Relaxed structures from a DFT study of interstitial F at the coherent twin boundary on (111) in Cu (Fm-3m)

They can include metastable forms and reference structures, such as a clean host or a free molecule. Learned potentials proposed many of the starting structures, and made any amorphous part.

A guest at one site (Cu192F), relaxed in r2SCAN:
193
Lattice="7.5852 -4.3793 0 0 8.7586 0 0 0 33.0426" pbc="T T T"
F 2.529 1.46 0.576
Cu 5.057 -2.92 2.087
Cu 7.565 -2.918 2.084
Cu 3.802 -0.749 2.084
Cu 6.316 -0.727 2.067
Cu 5.078 1.461 2.084
Cu 1.253 3.666 2.084
Cu 3.804 3.666 2.084
Cu 6.326 3.652 2.067
Cu 0 5.839 2.087
Cu 2.529 5.833 2.067
Cu 1.255 8.01 2.084
Cu 2.529 1.46 2.494
Cu 2.529 -1.444 4.145
Cu 0.014 2.911 4.145
Cu 5.043 2.911 4.145
Cu 5.077 -1.469 4.154
Cu 6.339 0.717 4.154
Cu 7.565 2.91 4.154
Cu 1.266 5.131 4.154
Cu 3.791 5.131 4.154
Cu 6.303 5.096 4.154
Cu 1.205 0.695 4.252
Cu 3.852 0.695 4.252
Cu 2.529 2.988 4.252
Cu 3.796 -2.177 6.215
Cu 6.331 -2.199 6.215
Cu 5.08 -0.014 6.248
Cu 6.311 2.18 6.215
Cu 0.013 4.375 6.215
Cu 2.529 4.406 6.248
Cu 5.044 4.375 6.215
Cu 7.562 4.366 6.248
Cu 1.261 6.582 6.215
Cu 2.529 -0.004 6.253
Cu 1.261 2.191 6.253
Cu 3.796 2.191 6.253
Cu 5.057 -2.92 8.278
Cu 7.583 -2.924 8.296
Cu 3.797 -0.73 8.296
Cu 6.331 -0.736 8.289
Cu 2.529 1.46 8.303
Cu 5.059 1.456 8.296
Cu 6.311 3.643 8.289
Cu 1.266 3.653 8.296
Cu 3.791 3.653 8.296
Cu 0 5.839 8.278
Cu 2.529 5.851 8.289
Cu 1.26 8.028 8.296
Cu 3.794 -2.191 10.351
Cu 6.32 -2.191 10.351
Cu 2.529 -0.002 10.354
Cu 5.059 -0.002 10.352
Cu 1.263 2.19 10.354
Cu 3.794 2.19 10.354
Cu 6.323 2.188 10.351
Cu 0 4.381 10.351
Cu 2.529 4.382 10.352
Cu 5.057 4.381 10.351
Cu 7.583 4.378 10.352
Cu 1.263 6.568 10.351
Cu 6.321 -3.65 12.406
Cu 5.057 -1.46 12.406
Cu 7.584 -1.459 12.406
Cu 1.263 0.729 12.406
Cu 3.794 0.729 12.406
Cu 6.321 0.73 12.406
Cu 2.529 2.92 12.406
Cu 5.058 2.92 12.406
Cu 1.264 5.109 12.406
Cu 3.793 5.109 12.406
Cu 0 7.298 12.406
Cu 2.529 7.297 12.406
Cu 5.057 -2.92 14.462
Cu 1.264 -0.73 14.46
Cu 3.793 -0.73 14.46
Cu 6.321 -0.73 14.461
Cu 0 1.46 14.46
Cu 2.529 1.46 14.459
Cu 5.057 1.46 14.46
Cu 1.264 3.649 14.46
Cu 3.793 3.649 14.46
Cu 6.321 3.649 14.461
Cu 0 5.839 14.462
Cu 2.529 5.838 14.461
Cu 3.793 -2.19 16.516
Cu 6.321 -2.19 16.516
Cu 0 -0.001 16.516
Cu 2.529 0 16.515
Cu 5.057 -0.001 16.516
Cu 1.264 2.189 16.515
Cu 3.793 2.189 16.515
Cu 6.321 2.189 16.516
Cu 0 4.379 16.516
Cu 2.529 4.38 16.516
Cu 5.057 4.379 16.516
Cu 1.264 6.569 16.516
Cu 6.321 -3.65 18.57
Cu 2.529 -1.46 18.57
Cu 5.057 -1.46 18.57
Cu 1.264 0.729 18.57
Cu 3.793 0.729 18.57
Cu 6.321 0.729 18.57
Cu 0 2.919 18.57
Cu 2.529 2.92 18.57
Cu 5.057 2.919 18.57
Cu 1.264 5.109 18.57
Cu 3.793 5.109 18.57
Cu 0 7.298 18.57
Cu 5.057 -2.92 20.625
Cu 3.793 -0.731 20.625
Cu 6.321 -0.73 20.625
Cu -0.001 1.459 20.625
Cu 2.529 1.46 20.625
Cu 5.058 1.459 20.625
Cu 1.264 3.65 20.625
Cu 3.793 3.65 20.625
Cu 6.321 3.649 20.625
Cu 0 5.839 20.625
Cu 2.529 5.839 20.625
Cu 1.264 8.028 20.625
Cu 6.321 -2.189 22.68
Cu 0 -0.001 22.679
Cu 2.529 -0.002 22.678
Cu 5.057 -0.001 22.679
Cu 1.263 2.19 22.678
Cu 3.794 2.19 22.678
Cu 6.322 2.19 22.68
Cu -0.001 4.379 22.68
Cu 2.529 4.38 22.679
Cu 5.058 4.379 22.68
Cu 1.265 6.568 22.68
Cu 3.792 6.568 22.68
Cu 6.322 -3.648 24.74
Cu 5.055 -1.46 24.74
Cu 7.583 -1.459 24.741
Cu 1.265 0.73 24.734
Cu 3.792 0.73 24.734
Cu 6.32 0.731 24.74
Cu 2.529 2.918 24.734
Cu 5.059 2.92 24.741
Cu 1.263 5.107 24.74
Cu 3.794 5.107 24.74
Cu 0.002 7.298 24.74
Cu 2.529 7.296 24.741
Cu 6.316 -2.187 26.803
Cu 0.005 0.002 26.793
Cu 2.529 0 26.793
Cu 5.052 0.002 26.793
Cu 7.58 0.003 26.803
Cu 1.264 2.189 26.793
Cu 3.793 2.189 26.793
Cu 6.327 2.192 26.803
Cu 2.529 4.374 26.793
Cu 5.062 4.383 26.803
Cu 1.264 6.563 26.803
Cu 3.793 6.563 26.803
Cu 7.582 -2.914 28.843
Cu 3.789 -0.736 28.843
Cu 2.529 1.46 28.848
Cu 5.06 1.466 28.843
Cu 1.258 3.649 28.843
Cu 3.8 3.649 28.843
Cu 1.268 8.023 28.843
Cu 5.057 -2.92 28.881
Cu 6.296 -0.716 28.852
Cu 6.346 3.663 28.852
Cu 0 5.839 28.881
Cu 2.529 5.81 28.852
Cu 6.343 -3.626 30.943
Cu 5.025 -1.453 30.943
Cu 7.523 -1.424 30.853
Cu 1.261 0.728 30.894
Cu 3.796 0.728 30.894
Cu 6.299 0.754 30.943
Cu 2.529 2.923 30.894
Cu 5.119 2.955 30.853
Cu 1.255 5.078 30.943
Cu 3.802 5.078 30.943
Cu 2.529 7.227 30.853
Cu 0.032 7.306 30.943
Cu 2.529 -0.315 32.855
Cu 0.992 2.347 32.855
Cu 4.065 2.347 32.855
Cu 6.25 -2.168 33.031
Cu 0.01 0.005 33.018
Cu 5.047 0.005 33.018
Cu 7.531 0.051 33.031
Cu 6.392 2.211 33.031
Cu 2.529 4.368 33.018
Cu 5.111 4.43 33.031
Cu 1.247 6.496 33.031
Cu 3.81 6.496 33.031

A guest at one site (Cu192F), relaxed in r2SCAN:
193
Lattice="7.5852 -4.3793 0 0 8.7586 0 0 0 33.0426" pbc="T T T"
F 1.262 0.73 1.023
Cu 3.795 -0.732 2.069
Cu 6.305 -0.703 2.065
Cu 7.569 1.433 2.065
Cu 5.087 1.46 2.065
Cu 6.317 3.647 2.069
Cu 1.264 3.653 2.069
Cu 3.808 3.676 2.065
Cu 2.543 5.812 2.065
Cu 5.025 5.839 2.065
Cu 7.416 -2.822 2.245
Cu 2.696 1.557 2.244
Cu 1.264 7.834 2.244
Cu 5.073 -1.47 4.15
Cu 5.039 2.909 4.15
Cu 1.264 5.129 4.15
Cu 2.56 -1.468 4.194
Cu 1.264 0.73 4.187
Cu 3.815 0.706 4.194
Cu 6.32 0.73 4.157
Cu 7.553 2.911 4.194
Cu 0.008 2.951 4.194
Cu 2.519 2.951 4.194
Cu 3.792 5.109 4.157
Cu 6.297 5.085 4.194
Cu 3.802 -2.193 6.227
Cu 6.323 -2.191 6.23
Cu 2.53 -0.002 6.241
Cu 5.064 -0.008 6.227
Cu 1.264 2.193 6.241
Cu 3.789 2.188 6.23
Cu 6.31 2.187 6.227
Cu 0.002 4.39 6.227
Cu 2.525 4.39 6.227
Cu 5.048 4.372 6.227
Cu 7.582 4.378 6.241
Cu 1.264 6.572 6.23
Cu 1.264 -0.729 8.294
Cu 3.795 -0.732 8.291
Cu 6.322 -0.73 8.289
Cu 0 1.459 8.295
Cu 2.527 1.459 8.294
Cu 5.055 1.458 8.289
Cu 7.584 1.461 8.289
Cu 3.79 3.649 8.289
Cu 6.317 3.647 8.291
Cu 1.264 3.653 8.291
Cu 2.529 5.841 8.289
Cu 5.057 5.837 8.289
Cu 6.32 -2.19 10.351
Cu 2.529 -0.001 10.352
Cu 5.056 0.001 10.351
Cu 7.584 0 10.351
Cu 1.264 2.191 10.352
Cu 3.792 2.19 10.351
Cu 6.321 2.189 10.351
Cu 2.529 4.379 10.351
Cu 5.056 4.38 10.351
Cu 7.583 4.379 10.352
Cu 1.264 6.569 10.351
Cu 3.792 6.568 10.351
Cu 6.32 -3.65 12.406
Cu 2.528 -1.46 12.406
Cu 5.056 -1.46 12.405
Cu 7.584 -1.46 12.406
Cu 1.264 0.73 12.405
Cu 3.793 0.73 12.406
Cu 6.32 0.73 12.406
Cu 2.528 2.92 12.406
Cu 5.056 2.919 12.405
Cu 7.584 2.919 12.406
Cu 1.264 5.109 12.405
Cu 3.792 5.109 12.406
Cu 5.056 -2.919 14.461
Cu 1.264 -0.73 14.46
Cu 3.792 -0.73 14.461
Cu 6.32 -0.73 14.461
Cu 0 1.46 14.46
Cu 2.528 1.46 14.46
Cu 5.056 1.46 14.461
Cu 1.264 3.65 14.461
Cu 3.792 3.649 14.461
Cu 6.32 3.649 14.461
Cu 0 5.839 14.461
Cu 2.528 5.839 14.461
Cu 3.793 -2.19 16.516
Cu 6.32 -2.19 16.516
Cu -0.001 0 16.516
Cu 2.528 0 16.516
Cu 5.057 -0.001 16.516
Cu 1.264 2.19 16.516
Cu 3.793 2.19 16.516
Cu 6.32 2.189 16.516
Cu 0 4.379 16.516
Cu 2.528 4.379 16.516
Cu 5.056 4.379 16.516
Cu 1.264 6.568 16.516
Cu 6.32 -3.65 18.571
Cu 2.528 -1.461 18.571
Cu 5.057 -1.46 18.571
Cu 1.264 0.73 18.57
Cu 3.793 0.73 18.571
Cu 6.321 0.73 18.571
Cu 0 2.92 18.571
Cu 2.529 2.92 18.571
Cu 5.057 2.919 18.571
Cu 1.264 5.109 18.571
Cu 3.792 5.109 18.571
Cu 0 7.298 18.571
Cu 5.057 -2.92 20.626
Cu 1.264 -0.731 20.626
Cu 3.793 -0.731 20.626
Cu 6.321 -0.73 20.626
Cu 0 1.459 20.626
Cu 2.529 1.459 20.626
Cu 5.057 1.459 20.626
Cu 1.264 3.65 20.626
Cu 3.793 3.649 20.626
Cu 6.32 3.649 20.626
Cu 0 5.839 20.626
Cu 2.528 5.839 20.626
Cu 3.793 -2.19 22.68
Cu 6.321 -2.19 22.681
Cu 2.529 -0.001 22.68
Cu 5.057 0 22.68
Cu 1.264 2.19 22.68
Cu 3.793 2.189 22.681
Cu 6.321 2.189 22.68
Cu 0 4.379 22.68
Cu 2.529 4.379 22.68
Cu 5.057 4.379 22.68
Cu 1.264 6.568 22.681
Cu -0.001 8.758 22.68
Cu 6.321 -3.65 24.74
Cu 5.056 -1.46 24.741
Cu 1.264 0.729 24.737
Cu 3.793 0.73 24.74
Cu 6.321 0.729 24.741
Cu -0.001 2.919 24.74
Cu 2.529 2.919 24.74
Cu 5.058 2.92 24.741
Cu 1.264 5.107 24.741
Cu 3.793 5.109 24.741
Cu 0 7.298 24.74
Cu 2.528 7.298 24.74
Cu 6.317 -2.188 26.8
Cu 0.001 0 26.797
Cu 2.528 0 26.797
Cu 5.056 0.001 26.802
Cu 7.584 -0.003 26.802
Cu 1.264 2.188 26.797
Cu 3.796 2.191 26.8
Cu 6.323 2.189 26.802
Cu 2.529 4.377 26.802
Cu 5.058 4.381 26.802
Cu 1.264 6.564 26.8
Cu 3.79 6.569 26.802
Cu 7.582 -2.918 28.845
Cu 2.531 1.461 28.845
Cu 1.264 8.025 28.845
Cu 5.049 -2.912 28.858
Cu 3.79 -0.729 28.856
Cu 6.31 -0.727 28.858
Cu 5.064 1.467 28.859
Cu 1.264 3.646 28.856
Cu 3.803 3.652 28.858
Cu 6.324 3.651 28.856
Cu 0.003 5.828 28.858
Cu 2.526 5.828 28.859
Cu 6.298 -3.626 30.893
Cu 5.039 -1.45 30.937
Cu 7.553 -1.452 30.893
Cu 1.264 0.73 30.9
Cu 6.321 0.729 30.929
Cu 3.815 0.753 30.893
Cu 2.56 2.928 30.893
Cu 5.074 2.929 30.937
Cu 1.264 5.089 30.937
Cu 3.792 5.109 30.929
Cu 0.009 7.266 30.893
Cu 2.519 7.267 30.893
Cu 2.696 -0.097 32.843
Cu 1.264 2.384 32.842
Cu 7.417 4.281 32.842
Cu 6.318 -2.188 33.017
Cu 5.087 0 33.021
Cu 7.569 0.027 33.021
Cu 3.795 2.191 33.017
Cu 6.305 2.162 33.021
Cu 2.543 4.406 33.021
Cu 5.026 4.379 33.021
Cu 3.808 6.542 33.021
Cu 1.264 6.565 33.017
